Relaxed structures: Im-3m Ta(110) on Cmc21 BaMgF4(010)

6 cells of Ta(110) on 2 of BaMgF4(010), with [1-1-1] along [001]; the film is strained by +1.8% and +1.0% in the plane and −1.6% along its normal. The learned potential PET-MAD placed the film on the substrate, for up to three pairs of terminations. DFT then relaxed up to 6 Å on each side of the interface, with the rest of the substrate held and the rest of the film rigid, and the same atoms of each slab alone.

The interface (Ba12F48Mg12Ta30), relaxed in r2SCAN+rVV10:
102
Lattice="0 5.7646 0 -8.217 0 0 0 0 44.8" pbc="T T F"
F -6.163 4.315 6.783
F -2.054 4.315 6.783
F -6.163 1.431 7.158
F -2.054 1.431 7.158
Ba -4.111 2.891 7.647
Ba -0.003 2.891 7.647
Mg -6.162 5.606 8.224
Mg -2.054 5.606 8.224
F -4.109 5.572 8.395
F 0 5.572 8.395
F -6.163 3.886 9.305
F -2.055 3.886 9.305
F -6.163 0.961 9.856
F -2.054 0.961 9.856
F -8.216 2.664 10.685
F -4.108 2.664 10.685
Mg -6.161 2.69 10.828
Mg -2.053 2.69 10.828
Ba -4.109 5.752 11.655
Ba 0 5.752 11.655
F -6.163 4.199 12.014
F -2.054 4.199 12.014
F -6.163 1.515 12.382
F -2.054 1.515 12.382
F -4.109 4.397 13.904
F 0 4.397 13.904
F -4.109 1.317 14.272
F 0 1.317 14.272
Ba -6.163 2.869 14.631
Ba -2.054 2.869 14.631
Mg -4.109 5.569 15.457
Mg 0 5.569 15.457
F -6.163 5.54 15.581
F -2.054 5.54 15.581
F -4.109 3.819 16.387
F 0 3.819 16.387
F -4.109 0.937 17.022
F 0 0.937 17.022
F -6.163 2.657 17.828
F -2.054 2.657 17.828
Mg -4.109 2.687 17.952
Mg 0 2.687 17.952
Ba -6.163 5.752 18.778
Ba -2.054 5.752 18.778
F -4.109 4.199 19.137
F 0 4.199 19.137
F -4.109 1.515 19.505
F 0 1.515 19.505
F -6.163 4.397 21.027
F -2.054 4.397 21.027
F -6.163 1.317 21.395
F -2.054 1.317 21.395
Ba -4.11 2.868 21.738
Ba -0.001 2.873 21.766
Mg -6.115 5.574 22.584
F -4.106 5.56 22.61
Mg -2.099 5.569 22.585
F 0 5.543 22.735
F -2.112 3.77 23.464
F -6.091 3.853 23.591
F -6.086 0.939 24.175
F -2.126 0.929 24.188
F -8.198 2.69 24.765
Mg -2.05 2.691 25.098
F -4.115 2.595 25.165
Mg -6.171 2.661 25.169
Ba -8.205 5.601 25.573
F -2.059 4.324 26.054
Ba -4.14 5.735 26.072
F -6.23 4.157 26.361
F -6.487 1.423 26.714
F -1.607 1.657 26.704
Ta -1.397 1.838 28.85
Ta -6.687 1.151 28.928
Ta -6.639 4.084 29.024
Ta -3.958 2.968 29.199
Ta -1.229 4.747 29.174
Ta -3.994 0.114 29.337
Ta -8.068 2.961 31.233
Ta -8.079 0.088 31.293
Ta -5.364 2.006 31.32
Ta -2.558 1.039 31.364
Ta -2.588 3.914 31.352
Ta -5.391 4.869 31.357
Ta -3.966 0.074 33.614
Ta -6.705 1.035 33.614
Ta -1.226 1.996 33.614
Ta -3.966 2.957 33.614
Ta -6.705 3.917 33.614
Ta -1.226 4.878 33.614
Ta -8.075 0.075 35.948
Ta -2.597 1.036 35.948
Ta -5.336 1.996 35.948
Ta -8.075 2.957 35.948
Ta -2.597 3.918 35.948
Ta -5.336 4.879 35.948
Ta -3.967 0.072 38.113
Ta -6.706 1.033 38.113
Ta -1.228 1.993 38.113
Ta -3.967 2.954 38.113
Ta -6.706 3.915 38.113
Ta -1.228 4.876 38.113

The strained slab of Im-3m Ta(110) alone (Ta30), relaxed in r2SCAN+rVV10:
30
Lattice="0 5.7646 0 -8.217 0 0 0 0 22.4" pbc="T T F"
Ta -6.683 0.921 6.715
Ta -1.206 1.881 6.716
Ta -3.944 2.842 6.715
Ta -6.683 3.803 6.716
Ta -1.205 4.764 6.715
Ta -3.944 5.725 6.716
Ta -2.575 0.921 8.905
Ta -5.314 1.881 8.905
Ta -8.053 2.842 8.905
Ta -2.575 3.803 8.905
Ta -5.314 4.764 8.905
Ta -8.053 5.724 8.905
Ta -6.683 0.921 11.202
Ta -1.205 1.881 11.202
Ta -3.944 2.842 11.202
Ta -6.683 3.803 11.202
Ta -1.205 4.764 11.202
Ta -3.944 5.725 11.202
Ta -2.575 0.921 13.537
Ta -5.314 1.882 13.537
Ta -8.053 2.843 13.537
Ta -2.575 3.803 13.537
Ta -5.314 4.764 13.537
Ta -8.053 5.725 13.537
Ta -6.685 0.918 15.701
Ta -1.207 1.879 15.701
Ta -3.946 2.84 15.701
Ta -6.685 3.8 15.701
Ta -1.207 4.761 15.701
Ta -3.946 5.722 15.701
